Relaxed crystal structures

Ra4In6O13 (Iba2), relaxed in HSE06:
{"group": "Iba2", "cell": {"a": 11.872, "b": 21.636, "c": 5.853}, "sites": [["Ra", "8c", 0.1321, 0.3404, -0.0081], ["Ra", "8c", 0.1217, 0.1547, 0.0012], ["In", "8c", 0.1056, 0.4535, 0.4908], ["In", "8c", 0.1236, 0.2562, 0.4933], ["In", "8c", 0.1279, 0.0349, 0.5607], ["O", "4a", 0, 0, 0.2844], ["O", "8c", 0.0037, 0.2444, 0.75], ["O", "8c", 0.0749, 0.456, 0.8522], ["O", "8c", 0.1193, 0.3578, 0.4751], ["O", "8c", 0.1263, 0.1268, 0.4972], ["O", "8c", 0.2214, 0.0329, 0.8902], ["O", "8c", 0.248, 0.2466, 0.2413]]}

Ba4Ga6O13 (Iba2), relaxed in HSE06:
{"group": "Iba2", "cell": {"a": 13.005, "b": 20.169, "c": 5.558}, "sites": [["Ba", "8c", 0.2006, 0.344, -0.0564], ["Ba", "8c", 0.0944, 0.1577, -0.0081], ["Ga", "8c", 0.166, 0.4616, 0.4754], ["Ga", "8c", 0.0797, 0.2927, 0.4153], ["Ga", "8c", 0.1089, 0.0296, 0.6092], ["O", "4a", 0, 0, 0.2957], ["O", "8c", 0.0406, 0.2751, 0.7312], ["O", "8c", 0.1336, 0.4674, 0.7925], ["O", "8c", 0.1463, 0.3743, 0.3972], ["O", "8c", 0.1055, 0.1165, 0.5297], ["O", "8c", 0.1844, 0.0332, 0.9355], ["O", "8c", 0.1764, 0.244, 0.2591]]}

Ba4Ga6O13 (Iba2), relaxed in HSEsol:
{"group": "Iba2", "cell": {"a": 12.58, "b": 20.057, "c": 5.502}, "sites": [["Ba", "8c", 0.1943, 0.3461, -0.05], ["Ba", "8c", 0.1006, 0.1582, -0.007], ["Ga", "8c", 0.1593, 0.4613, 0.4806], ["Ga", "8c", 0.0832, 0.2888, 0.4251], ["Ga", "8c", 0.1101, 0.03, 0.6061], ["O", "4a", 0, 0, 0.3002], ["O", "8c", 0.0391, 0.2706, 0.7376], ["O", "8c", 0.1245, 0.468, 0.7978], ["O", "8c", 0.1438, 0.3728, 0.4123], ["O", "8c", 0.1069, 0.1168, 0.526], ["O", "8c", 0.1883, 0.0329, 0.9342], ["O", "8c", 0.1856, 0.2443, 0.2647]]}

Sr4Ga6O13 (Iba2), relaxed in HSE06:
{"group": "Iba2", "cell": {"a": 10.746, "b": 19.946, "c": 5.301}, "sites": [["Sr", "8c", 0.1345, 0.3388, -0.0227], ["Sr", "8c", 0.1187, 0.1551, -0.0081], ["Ga", "8c", 0.1051, 0.453, 0.492], ["Ga", "8c", 0.1232, 0.2603, 0.4792], ["Ga", "8c", 0.1297, 0.0335, 0.5679], ["O", "4a", 0, 0, 0.2708], ["O", "8c", 0.0071, 0.2444, 0.7407], ["O", "8c", 0.0776, 0.4557, 0.8531], ["O", "8c", 0.1166, 0.3587, 0.4607], ["O", "8c", 0.1294, 0.1218, 0.4927], ["O", "8c", 0.2206, 0.035, 0.9101], ["O", "8c", 0.2433, 0.2451, 0.2215]]}

Sr4In6O13 (Iba2), relaxed in HSE06:
{"group": "Iba2", "cell": {"a": 11.755, "b": 20.493, "c": 5.679}, "sites": [["Sr", "8c", 0.1187, 0.3323, -0.025], ["Sr", "8c", 0.1669, 0.1578, -0.0081], ["In", "8c", 0.1037, 0.4505, 0.5016], ["In", "8c", 0.1201, 0.2367, 0.4884], ["In", "8c", 0.1306, 0.0376, 0.5473], ["O", "4a", 0, 0, 0.2725], ["O", "8c", 0.0294, 0.2302, 0.8001], ["O", "8c", 0.0787, 0.4526, 0.8784], ["O", "8c", 0.1076, 0.3504, 0.4809], ["O", "8c", 0.1646, 0.1301, 0.4492], ["O", "8c", 0.2196, 0.0397, 0.8924], ["O", "8c", 0.2349, 0.2522, 0.2119]]}

Ca4In6O13 (Iba2), relaxed in HSE06:
{"group": "Iba2", "cell": {"a": 11.552, "b": 19.756, "c": 5.645}, "sites": [["Ca", "8c", 0.1149, 0.3294, -0.03], ["Ca", "8c", 0.1902, 0.1623, 0.0109], ["In", "8c", 0.103, 0.4486, 0.5391], ["In", "8c", 0.1163, 0.2292, 0.5055], ["In", "8c", 0.1326, 0.0383, 0.552], ["O", "4a", 0, 0, 0.2769], ["O", "8c", 0.0438, 0.2206, 0.8449], ["O", "8c", 0.0795, 0.4504, 0.9197], ["O", "8c", 0.0967, 0.3444, 0.5491], ["O", "8c", 0.1804, 0.1284, 0.418], ["O", "8c", 0.2216, 0.0452, 0.9029], ["O", "8c", 0.2243, 0.2614, 0.2192]]}
